Relaxed surfaces of Rh (P63/mmc)

Miller indices refer to the conventional cell with roughly a = 2.7 Å, c = 13.1 Å. A slab's termination, or an adsorbate's site, needn't be the most stable one. Unless it was free, the lattice is the bulk crystal's, which may come from another functional.

A (10-13) slab (Rh30), relaxed in r2SCAN:
30
Lattice="2.6878 0 0 1.3439 14.9067 0 0 0 23.5943" pbc="T T F"
Rh 2.688 8.769 7.259
Rh 2.688 6.078 7.598
Rh 1.344 11.03 7.562
Rh 2.688 3.392 7.935
Rh 2.688 13.331 7.893
Rh 2.688 0.715 8.204
Rh 1.344 7.635 9.227
Rh 1.344 4.961 9.558
Rh 2.688 9.935 9.584
Rh 1.344 2.31 9.897
Rh 1.344 12.242 9.916
Rh 2.688 14.561 10.242
Rh 2.688 6.53 11.308
Rh 2.688 3.873 11.636
Rh 1.344 8.858 11.648
Rh 2.688 11.142 11.946
Rh 2.688 1.219 11.958
Rh 1.344 13.47 12.286
Rh 1.344 5.438 13.352
Rh 1.344 2.782 13.697
Rh 2.688 7.757 13.679
Rh 1.344 0.131 14.036
Rh 1.344 10.064 14.01
Rh 2.688 12.365 14.367
Rh 2.688 4.378 15.39
Rh 2.688 1.701 15.659
Rh 1.344 6.668 15.701
Rh 2.688 8.969 16.032
Rh 1.344 13.921 15.996
Rh 1.344 11.23 16.335

A (0001) slab (Rh6), relaxed in r2SCAN with the first 2 atoms held:
6
Lattice="2.6878 0 0 -1.3439 2.3277 0 0 0 25.3058" pbc="T T F"
Rh 0 0 11.551
Rh 0 1.552 13.755
Rh 1.344 0.776 7.227
Rh 0 1.552 9.369
Rh 1.344 0.776 15.921
Rh 0 0 18.071

A (10-12) slab (Rh30), relaxed in r2SCAN:
30
Lattice="2.6878 0 0 0 13.9685 0 0 0 24.5756" pbc="T T F"
Rh 1.344 4.891 7.326
Rh 1.344 2.309 7.94
Rh 1.344 11.642 7.95
Rh 0 0.013 7.953
Rh 0 9.368 7.966
Rh 0 6.751 8.572
Rh 0 4.135 9.409
Rh 0 1.547 10.108
Rh 1.344 8.509 10.068
Rh 0 10.869 10.101
Rh 1.344 13.19 10.111
Rh 1.344 5.958 10.803
Rh 1.344 3.358 11.576
Rh 1.344 0.767 12.294
Rh 0 7.771 12.281
Rh 1.344 10.107 12.294
Rh 0 12.399 12.282
Rh 0 5.18 12.999
Rh 0 2.58 13.773
Rh 0 0.029 14.507
Rh 1.344 6.991 14.467
Rh 0 9.317 14.464
Rh 1.344 11.637 14.474
Rh 1.344 4.403 15.167
Rh 1.344 1.787 16.004
Rh 0 6.229 16.635
Rh 1.344 8.525 16.623
Rh 0 10.865 16.626
Rh 1.344 13.138 16.61
Rh 0 3.647 17.249

A (10-10) slab (Rh30), relaxed in r2SCAN:
30
Lattice="2.6878 0 0 0 13.1699 0 0 0 25.9786" pbc="T T F"
Rh 0 3.292 7.315
Rh 1.344 1.092 8.029
Rh 1.344 5.493 8.029
Rh 0 7.667 8.748
Rh 0 12.088 8.748
Rh 1.344 9.877 9.448
Rh 1.344 3.292 9.542
Rh 0 1.092 10.32
Rh 0 5.493 10.32
Rh 1.344 7.683 11.033
Rh 1.344 12.072 11.033
Rh 0 3.292 11.847
Rh 0 9.877 11.783
Rh 1.344 1.091 12.628
Rh 1.344 5.494 12.628
Rh 0 7.676 13.35
Rh 0 12.079 13.35
Rh 1.344 9.877 14.131
Rh 1.344 3.292 14.196
Rh 0 1.098 14.945
Rh 0 5.487 14.945
Rh 1.344 7.677 15.659
Rh 1.344 12.078 15.659
Rh 0 9.877 16.437
Rh 0 3.292 16.531
Rh 1.344 1.082 17.231
Rh 1.344 5.503 17.231
Rh 0 7.677 17.949
Rh 0 12.078 17.949
Rh 1.344 9.877 18.664

A (20-23) slab (Rh60), relaxed in r2SCAN:
60
Lattice="2.6878 0 0 1.3439 27.2497 0 0 0 25.0274" pbc="T T F"
Rh 2.688 3.156 7.305
Rh 1.344 0.835 7.453
Rh 1.344 19.019 7.515
Rh 1.344 25.783 7.61
Rh 1.344 7.656 7.688
Rh 2.688 23.521 7.804
Rh 1.344 16.493 8.327
Rh 1.344 5.143 8.442
Rh 2.688 14.21 8.517
Rh 2.688 20.968 8.614
Rh 1.344 11.892 8.681
Rh 2.688 9.589 8.823
Rh 1.344 2.59 9.455
Rh 2.688 0.244 9.656
Rh 2.688 18.432 9.653
Rh 2.688 7.005 9.818
Rh 2.688 25.191 9.821
Rh 1.344 22.841 9.972
Rh 2.688 15.908 10.551
Rh 2.688 4.504 10.725
Rh 1.344 13.579 10.734
Rh 2.688 11.272 10.889
Rh 1.344 20.356 10.902
Rh 1.344 8.956 11.089
Rh 2.688 1.974 11.682
Rh 1.344 17.831 11.875
Rh 2.688 26.886 11.88
Rh 1.344 6.42 12.043
Rh 1.344 24.599 12.059
Rh 2.688 22.281 12.235
Rh 1.344 15.313 12.792
Rh 1.344 3.924 12.985
Rh 2.688 12.995 12.968
Rh 1.344 10.708 13.147
Rh 2.688 19.763 13.153
Rh 2.688 8.37 13.345
Rh 1.344 1.388 13.939
Rh 2.688 17.238 14.125
Rh 1.344 26.322 14.139
Rh 2.688 5.84 14.303
Rh 2.688 24.014 14.294
Rh 1.344 21.686 14.477
Rh 2.688 14.753 15.055
Rh 2.688 3.339 15.21
Rh 1.344 12.403 15.207
Rh 2.688 10.1 15.372
Rh 1.344 19.162 15.374
Rh 1.344 7.754 15.572
Rh 2.688 0.755 16.204
Rh 2.688 25.702 16.347
Rh 1.344 16.626 16.413
Rh 1.344 23.384 16.511
Rh 1.344 5.201 16.585
Rh 2.688 21.101 16.7
Rh 1.344 14.073 17.223
Rh 1.344 2.688 17.34
Rh 2.688 11.811 17.418
Rh 2.688 18.575 17.512
Rh 1.344 9.509 17.575
Rh 2.688 7.188 17.723

A (10-11) slab (Rh30), relaxed in r2SCAN:
30
Lattice="2.6878 0 0 1.3439 13.374 0 0 0 24.658" pbc="T T F"
Rh 1.344 2.822 7.296
Rh 2.688 7.338 7.311
Rh 2.688 0.526 7.634
Rh 2.688 11.632 7.956
Rh 2.688 4.897 8.273
Rh 1.344 9.351 8.293
Rh 2.688 2.439 9.488
Rh 1.344 6.87 9.489
Rh 1.344 0.105 9.88
Rh 1.344 11.202 10.213
Rh 1.344 4.455 10.599
Rh 2.688 8.916 10.605
Rh 1.344 2.016 11.756
Rh 2.688 6.47 11.759
Rh 1.344 13.091 12.154
Rh 2.688 10.821 12.504
Rh 2.688 4.068 12.899
Rh 1.344 8.522 12.902
Rh 2.688 1.622 14.053
Rh 1.344 6.083 14.059
Rh 2.688 12.71 14.445
Rh 1.344 10.433 14.778
Rh 1.344 3.668 15.169
Rh 2.688 8.099 15.17
Rh 1.344 1.187 16.365
Rh 2.688 5.641 16.385
Rh 1.344 12.28 16.702
Rh 2.688 10.012 17.024
Rh 2.688 3.2 17.347
Rh 1.344 7.716 17.362

A (30-32) slab (Rh84), relaxed in r2SCAN with the first 36 atoms held:
84
Lattice="2.6878 0 0 0 39.7829 0 0 0 26.4113" pbc="T T F"
Rh 1.344 16.077 11.023
Rh 0 35.968 11.023
Rh 0 24.896 11.281
Rh 1.344 31.527 11.281
Rh 1.344 7.167 11.536
Rh 0 13.797 11.536
Rh 0 2.725 11.793
Rh 1.344 22.617 11.793
Rh 1.344 11.544 12.051
Rh 0 18.175 12.051
Rh 1.344 0.445 12.306
Rh 0 33.598 12.306
Rh 0 9.265 12.564
Rh 1.344 29.156 12.564
Rh 1.344 4.823 12.822
Rh 0 37.976 12.822
Rh 1.344 20.246 13.077
Rh 0 26.877 13.077
Rh 0 15.804 13.335
Rh 1.344 35.696 13.335
Rh 1.344 24.624 13.593
Rh 0 31.254 13.593
Rh 0 6.894 13.847
Rh 1.344 13.525 13.847
Rh 1.344 2.453 14.105
Rh 0 22.344 14.105
Rh 0 11.272 14.363
Rh 1.344 17.903 14.363
Rh 0 0.173 14.618
Rh 1.344 33.325 14.618
Rh 1.344 8.992 14.876
Rh 0 28.884 14.876
Rh 0 4.551 15.134
Rh 1.344 37.703 15.134
Rh 0 19.974 15.388
Rh 1.344 26.604 15.388
Rh 0 3.269 7.3
Rh 1.344 0.988 7.747
Rh 1.344 29.698 8.064
Rh 1.344 5.372 8.262
Rh 0 38.52 8.254
Rh 0 27.423 8.516
Rh 0 16.34 8.82
Rh 1.344 36.305 8.78
Rh 1.344 25.169 9.018
Rh 0 31.813 9.025
Rh 0 7.437 9.263
Rh 1.344 14.065 9.266
Rh 1.344 3.004 9.503
Rh 0 22.946 9.55
Rh 0 11.816 9.772
Rh 1.344 18.457 9.795
Rh 1.344 33.898 9.943
Rh 0 0.736 10.023
Rh 1.344 9.54 10.229
Rh 0 29.44 10.271
Rh 0 5.091 10.537
Rh 1.344 38.258 10.522
Rh 0 20.544 10.702
Rh 1.344 27.163 10.793
Rh 0 35.411 15.647
Rh 1.344 15.522 15.687
Rh 0 24.353 15.879
Rh 1.344 30.96 15.878
Rh 1.344 6.64 16.128
Rh 0 13.247 16.126
Rh 0 2.183 16.437
Rh 1.344 22.076 16.404
Rh 1.344 10.97 16.642
Rh 0 17.625 16.647
Rh 0 33.055 16.888
Rh 1.344 39.674 16.891
Rh 0 8.743 17.165
Rh 1.344 28.612 17.208
Rh 1.344 4.274 17.401
Rh 0 37.399 17.411
Rh 1.344 19.7 17.644
Rh 0 26.329 17.663
Rh 1.344 35.17 17.929
Rh 1.344 24.093 18.158
Rh 0 30.705 18.158
Rh 0 6.339 18.319
Rh 0 21.82 18.603
Rh 1.344 32.769 19.083

A (20-21) slab (Rh54), relaxed in r2SCAN with the first 20 atoms held:
54
Lattice="2.6878 0 0 1.3439 26.4424 0 0 0 25.5461" pbc="T T F"
Rh 2.688 2.87 10.84
Rh 1.344 11.693 10.841
Rh 1.344 0.606 11.419
Rh 2.688 9.429 11.42
Rh 1.344 20.421 11.613
Rh 1.344 4.997 11.807
Rh 2.688 15.989 12
Rh 1.344 24.812 12.001
Rh 1.344 13.725 12.579
Rh 2.688 22.548 12.579
Rh 2.688 7.097 12.772
Rh 1.344 18.116 12.967
Rh 1.344 2.665 13.159
Rh 2.688 11.488 13.16
Rh 2.688 0.401 13.738
Rh 1.344 9.224 13.739
Rh 2.688 20.216 13.931
Rh 2.688 4.792 14.126
Rh 1.344 15.784 14.318
Rh 2.688 24.607 14.319
Rh 1.344 5.426 7.33
Rh 2.688 16.386 7.496
Rh 1.344 14.125 7.999
Rh 2.688 7.514 8.191
Rh 1.344 18.521 8.416
Rh 1.344 3.059 8.549
Rh 2.688 11.903 8.561
Rh 2.688 0.845 9.133
Rh 1.344 9.631 9.085
Rh 2.688 20.624 9.329
Rh 2.688 5.193 9.528
Rh 1.344 16.188 9.7
Rh 2.688 25.023 9.713
Rh 1.344 22.761 10.219
Rh 2.688 13.93 10.283
Rh 1.344 7.319 10.475
Rh 2.688 18.31 10.696
Rh 2.688 13.509 14.89
Rh 1.344 22.339 14.865
Rh 1.344 6.895 15.064
Rh 2.688 17.885 15.352
Rh 2.688 2.458 15.501
Rh 1.344 11.266 15.451
Rh 1.344 0.196 16.025
Rh 2.688 9.011 16.036
Rh 1.344 20.002 16.189
Rh 1.344 4.589 16.406
Rh 2.688 15.516 16.567
Rh 1.344 24.398 16.586
Rh 2.688 22.143 17.087
Rh 1.344 13.314 17.163
Rh 2.688 6.684 17.346
Rh 2.688 11.077 17.733
Rh 1.344 8.814 18.248

A (30-31) slab (Rh84), relaxed in r2SCAN with the first 34 atoms held:
84
Lattice="2.6878 0 0 1.3439 39.5781 0 0 0 26.3457" pbc="T T F"
Rh 1.344 29.444 11.043
Rh 2.688 18.452 11.172
Rh 1.344 7.432 11.3
Rh 1.344 36.018 11.43
Rh 1.344 11.832 11.56
Rh 2.688 27.198 11.688
Rh 2.688 3.013 11.817
Rh 2.688 31.599 11.947
Rh 1.344 20.579 12.075
Rh 2.688 9.587 12.205
Rh 1.344 24.979 12.334
Rh 1.344 0.767 12.462
Rh 2.688 16.16 12.592
Rh 1.344 5.168 12.722
Rh 1.344 33.726 12.85
Rh 2.688 22.734 12.979
Rh 1.344 38.127 13.109
Rh 1.344 13.914 13.237
Rh 2.688 29.307 13.366
Rh 1.344 18.315 13.496
Rh 2.688 7.295 13.624
Rh 2.688 35.881 13.754
Rh 2.688 11.695 13.883
Rh 1.344 27.061 14.011
Rh 1.344 2.876 14.141
Rh 1.344 31.462 14.271
Rh 2.688 20.442 14.399
Rh 1.344 9.45 14.528
Rh 2.688 24.843 14.658
Rh 2.688 0.63 14.786
Rh 1.344 16.023 14.916
Rh 2.688 5.031 15.045
Rh 2.688 33.589 15.173
Rh 1.344 22.597 15.303
Rh 2.688 3.275 7.301
Rh 2.688 31.894 7.456
Rh 1.344 1.03 7.88
Rh 1.344 5.439 8.142
Rh 2.688 16.42 8.071
Rh 1.344 34.005 8.257
Rh 1.344 38.4 8.493
Rh 1.344 14.176 8.647
Rh 2.688 29.563 8.747
Rh 1.344 18.589 8.905
Rh 2.688 7.565 9.016
Rh 2.688 36.145 9.084
Rh 2.688 11.968 9.277
Rh 1.344 27.368 9.394
Rh 1.344 3.144 9.516
Rh 1.344 31.725 9.662
Rh 2.688 20.722 9.779
Rh 1.344 9.724 9.863
Rh 2.688 25.124 10.042
Rh 2.688 0.897 10.168
Rh 1.344 16.292 10.283
Rh 2.688 5.298 10.426
Rh 2.688 33.879 10.547
Rh 1.344 22.879 10.615
Rh 2.688 38.244 10.78
Rh 2.688 14.053 10.936
Rh 2.688 37.989 15.406
Rh 2.688 13.766 15.553
Rh 1.344 29.168 15.715
Rh 1.344 7.159 15.922
Rh 2.688 18.155 15.884
Rh 1.344 35.744 16.056
Rh 1.344 11.539 16.18
Rh 2.688 26.923 16.304
Rh 2.688 2.736 16.482
Rh 2.688 31.324 16.56
Rh 1.344 20.292 16.667
Rh 2.688 9.304 16.832
Rh 1.344 24.706 16.939
Rh 1.344 0.495 17.071
Rh 2.688 15.82 17.172
Rh 1.344 4.892 17.33
Rh 1.344 33.45 17.447
Rh 2.688 22.461 17.518
Rh 1.344 37.862 17.692
Rh 1.344 13.637 17.833
Rh 2.688 7.015 18.209
Rh 2.688 35.616 18.274
Rh 2.688 11.417 18.466
Rh 1.344 9.17 19.049

A (21-30) slab (Rh72), relaxed in r2SCAN:
72
Lattice="7.1113 0 0 0 13.1699 0 0 0 24.8975" pbc="T T F"
Rh 0.025 3.292 7.349
Rh 1.511 1.092 7.627
Rh 1.511 5.493 7.627
Rh 2.997 7.691 7.901
Rh 2.997 12.064 7.901
Rh 4.484 9.877 8.135
Rh 4.64 3.292 8.152
Rh 6.123 1.083 8.418
Rh 6.123 5.502 8.418
Rh 0.503 7.686 8.685
Rh 0.503 12.069 8.685
Rh 2.129 3.292 8.899
Rh 1.981 9.877 8.927
Rh 3.606 1.089 9.189
Rh 3.606 5.496 9.189
Rh 5.1 7.676 9.451
Rh 5.1 12.078 9.451
Rh 6.618 3.292 9.841
Rh 6.576 9.877 9.755
Rh 1.035 1.11 10.145
Rh 1.035 5.475 10.145
Rh 2.527 7.675 10.411
Rh 2.527 12.08 10.411
Rh 4.055 3.292 10.715
Rh 4.041 9.877 10.684
Rh 5.571 1.09 11.015
Rh 5.571 5.495 11.015
Rh 7.067 7.683 11.285
Rh 7.067 12.071 11.285
Rh 1.533 3.292 11.592
Rh 1.485 9.877 11.573
Rh 3.05 1.094 11.891
Rh 3.05 5.491 11.891
Rh 4.548 7.667 12.157
Rh 4.548 12.088 12.157
Rh 6.067 9.877 12.438
Rh 6.124 3.292 12.46
Rh 0.531 1.082 12.741
Rh 0.531 5.503 12.741
Rh 2.03 7.679 13.007
Rh 2.03 12.076 13.007
Rh 3.594 3.292 13.325
Rh 3.547 9.877 13.306
Rh 5.124 1.098 13.612
Rh 5.124 5.486 13.612
Rh 6.62 7.675 13.882
Rh 6.62 12.08 13.882
Rh 1.038 3.292 14.213
Rh 1.025 9.877 14.183
Rh 2.553 1.09 14.486
Rh 2.553 5.495 14.486
Rh 4.044 7.695 14.752
Rh 4.044 12.06 14.752
Rh 5.615 3.292 15.143
Rh 5.572 9.877 15.057
Rh 7.09 1.091 15.446
Rh 7.09 5.493 15.446
Rh 1.473 7.674 15.708
Rh 1.473 12.081 15.708
Rh 3.099 3.292 15.971
Rh 2.95 9.877 15.998
Rh 4.577 1.101 16.212
Rh 4.577 5.484 16.212
Rh 6.068 7.668 16.48
Rh 6.068 12.087 16.48
Rh 0.439 9.877 16.745
Rh 0.596 3.292 16.762
Rh 2.082 1.106 16.997
Rh 2.082 5.479 16.997
Rh 3.568 7.676 17.271
Rh 3.568 12.078 17.271
Rh 5.055 9.877 17.549

A (21-32) slab (Rh72), relaxed in r2SCAN:
72
Lattice="7.1113 0 0 -2.0318 13.2869 0 0 0 24.5114" pbc="T T F"
Rh 1.546 5.43 7.365
Rh 6.077 0.891 7.607
Rh 4.604 3.125 7.604
Rh -0.08 9.824 7.599
Rh -1.59 11.961 7.617
Rh 3.013 7.553 7.881
Rh 6.138 5.263 8.138
Rh 3.574 0.82 8.384
Rh 2.075 3.041 8.382
Rh 4.54 9.651 8.361
Rh 3.043 11.882 8.388
Rh 0.477 7.432 8.61
Rh 3.618 5.203 8.881
Rh 1.063 0.721 9.156
Rh -0.438 2.908 9.158
Rh 2.009 9.586 9.178
Rh 0.531 11.79 9.151
Rh 5.094 7.31 9.447
Rh 1.032 5.05 9.825
Rh 5.601 0.589 10.109
Rh 4.068 2.815 10.088
Rh -0.527 9.424 10.092
Rh 5.071 11.664 10.102
Rh 2.522 7.185 10.384
Rh 5.578 4.923 10.68
Rh 3.02 0.442 10.956
Rh 1.515 2.663 10.974
Rh 4.034 9.314 10.956
Rh 2.496 11.533 10.967
Rh -0.033 7.052 11.253
Rh 3.049 4.815 11.553
Rh 0.503 0.341 11.838
Rh 6.103 2.554 11.827
Rh 1.496 9.203 11.828
Rh -0.019 11.433 11.836
Rh 4.553 6.946 12.104
Rh 0.526 4.71 12.407
Rh 5.099 0.223 12.675
Rh 3.583 2.452 12.684
Rh -1.024 9.102 12.684
Rh 4.576 11.315 12.673
Rh 2.03 6.841 12.959
Rh 5.112 4.604 13.258
Rh 2.584 0.123 13.544
Rh 3.565 8.993 13.538
Rh 1.045 2.341 13.556
Rh 2.06 11.214 13.556
Rh -0.498 6.733 13.831
Rh 2.557 4.471 14.127
Rh 5.606 2.232 14.419
Rh 1.012 8.841 14.423
Rh -0.521 11.067 14.403
Rh -2.024 13.279 14.409
Rh 4.048 6.606 14.686
Rh -0.014 4.346 15.065
Rh 3.07 2.069 15.334
Rh 5.517 8.747 15.354
Rh 4.016 10.935 15.355
Rh 2.516 13.153 15.361
Rh 1.462 6.453 15.631
Rh 4.602 4.224 15.901
Rh 0.539 2.005 16.15
Rh 3.004 8.614 16.129
Rh 1.505 10.835 16.127
Rh 0.005 13.061 16.123
Rh 6.053 6.393 16.373
Rh 2.067 4.102 16.631
Rh 5.159 1.832 16.913
Rh 0.475 8.531 16.908
Rh -0.997 10.765 16.904
Rh 4.637 12.981 16.894
Rh 3.533 6.226 17.146

A (31-42) slab (Rh96), relaxed in r2SCAN:
96
Lattice="9.691 0 0 -4.4728 13.233 0 0 0 24.6202" pbc="T T F"
Rh 0 3.251 7.346
Rh 4.095 5.51 7.365
Rh 1.447 1.012 7.541
Rh -1.58 12.03 7.746
Rh 7.129 3.207 7.921
Rh 1.507 5.401 7.933
Rh -0.092 9.876 7.93
Rh 5.532 7.647 7.951
Rh 8.573 0.972 8.115
Rh 5.56 11.991 8.312
Rh 4.528 3.161 8.486
Rh -1.071 5.373 8.512
Rh 2.955 7.563 8.498
Rh -2.644 9.752 8.47
Rh 5.996 0.939 8.708
Rh 2.993 11.931 8.908
Rh 1.924 3.078 9.081
Rh 6.006 5.318 9.087
Rh 0.376 7.496 9.066
Rh 4.445 9.733 9.089
Rh 3.398 0.887 9.273
Rh 0.396 11.901 9.451
Rh -2.217 7.442 9.666
Rh 1.839 9.643 9.687
Rh -0.735 3.024 9.771
Rh 3.373 5.23 9.79
Rh 0.759 0.806 10.007
Rh -2.242 11.809 10.192
Rh 6.327 2.975 10.41
Rh 0.747 5.154 10.428
Rh 4.842 7.369 10.4
Rh -0.749 9.555 10.376
Rh 7.814 0.716 10.64
Rh 4.811 11.739 10.839
Rh 3.727 2.893 11.041
Rh 7.816 5.11 11.029
Rh 2.195 7.314 11.043
Rh 6.302 9.508 11.03
Rh 5.198 0.652 11.231
Rh 2.208 11.68 11.445
Rh 1.134 2.824 11.703
Rh 5.228 5.039 11.713
Rh -0.4 7.232 11.664
Rh 3.696 9.451 11.657
Rh 2.616 0.595 11.906
Rh -0.382 11.622 12.092
Rh 8.209 2.76 12.3
Rh 2.611 4.99 12.316
Rh 6.707 7.172 12.304
Rh 1.11 9.402 12.32
Rh 0.009 0.54 12.528
Rh -2.989 11.567 12.714
Rh 4.091 7.123 12.908
Rh -1.507 9.338 12.917
Rh 5.622 2.711 12.964
Rh 0.027 4.93 12.956
Rh 7.11 0.482 13.175
Rh 4.121 11.51 13.389
Rh 3.016 2.654 13.59
Rh 7.123 4.849 13.577
Rh 1.502 7.052 13.591
Rh 5.592 9.269 13.58
Rh 4.507 0.423 13.782
Rh 1.504 11.446 13.98
Rh 0.376 2.607 14.244
Rh 4.477 4.793 14.22
Rh -1.12 7.008 14.192
Rh 2.992 9.187 14.21
Rh 1.87 0.353 14.428
Rh -1.132 11.356 14.613
Rh 5.946 6.932 14.83
Rh 0.363 9.139 14.849
Rh 7.479 2.519 14.933
Rh 1.845 4.72 14.954
Rh 8.922 0.261 15.169
Rh -3.771 11.275 15.347
Rh 4.874 2.429 15.532
Rh 3.312 6.844 15.533
Rh -2.297 9.084 15.539
Rh -0.749 4.666 15.554
Rh 6.326 0.231 15.712
Rh 3.322 11.223 15.912
Rh 6.363 4.599 16.122
Rh 0.699 6.789 16.108
Rh 4.791 9.001 16.134
Rh 2.271 2.41 16.15
Rh 3.758 0.171 16.309
Rh 0.745 11.19 16.505
Rh -0.28 2.286 16.69
Rh 3.786 4.516 16.669
Rh -1.88 6.761 16.688
Rh 2.19 8.956 16.699
Rh 1.207 0.132 16.874
Rh -1.82 11.15 17.08
Rh 5.223 6.652 17.255
Rh -0.373 8.911 17.274
